Relaxed surfaces of CuSeTeAs (P21/m)

Miller indices refer to the conventional cell with roughly a = 6.7 Å, b = 4.0 Å, c = 7.5 Å, beta = 103.2°. A slab's termination, or an adsorbate's site, needn't be the most stable one. Unless it was free, the lattice is the bulk crystal's, which may come from another functional.

A (10-2) slab (6 As, 6 Cu, 6 Se and 6 Te atoms), relaxed in r2SCAN with the first 12 atoms held:
24
Lattice="4.0626 0 0 0 13.5482 0 0 0 28.6857" pbc="T T F"
Te 3.047 12.931 11.383
Se 3.047 3.304 12.506
Se 1.016 9.9 12.655
Te 1.016 0.273 13.777
Cu 3.047 9.903 13.981
As 1.016 5.799 14.18
As 3.047 1.916 14.506
Cu 1.016 11.36 14.704
Te 3.047 7.443 14.908
Se 3.047 11.364 16.031
Se 1.016 4.412 16.18
Te 1.016 8.333 17.302
As 1.016 4.473 8.274
Se 1.016 2.154 9.077
Te 3.047 5.584 9.613
Cu 3.047 1.674 10.274
As 1.016 11.282 10.679
Cu 1.016 2.658 11.437
Cu 3.047 5.058 17.249
As 3.047 9.982 18.007
Cu 1.016 6.042 18.412
Te 1.016 2.132 19.073
Se 3.047 5.561 19.609
As 3.047 3.242 20.412

A (10-1) slab (6 As, 6 Cu, 6 Se and 6 Te atoms), relaxed in r2SCAN with the first 14 atoms held:
24
Lattice="4.0626 0 0 0 8.7972 0 0 0 32.4006" pbc="T T F"
Se 3.047 6.528 12.025
As 1.016 0.689 12.559
Te 3.047 2.486 12.567
Te 1.016 4.261 14.404
As 3.047 6.058 14.413
Se 1.016 0.219 14.947
Cu 3.047 0.753 16.161
Cu 1.016 2.378 16.239
Se 3.047 2.912 17.454
As 1.016 5.87 17.988
Te 3.047 7.668 17.996
Te 1.016 0.645 19.833
As 3.047 2.443 19.842
Se 1.016 5.4 20.376
As 1.016 5.837 7.651
Te 3.047 7.397 8.417
Se 1.016 4.07 9.353
Cu 3.047 4.147 10.634
Cu 1.016 5.505 11.3
Cu 3.047 6.423 21.101
Cu 1.016 7.781 21.766
Se 3.047 7.859 23.047
Te 1.016 4.532 23.983
As 3.047 6.091 24.75
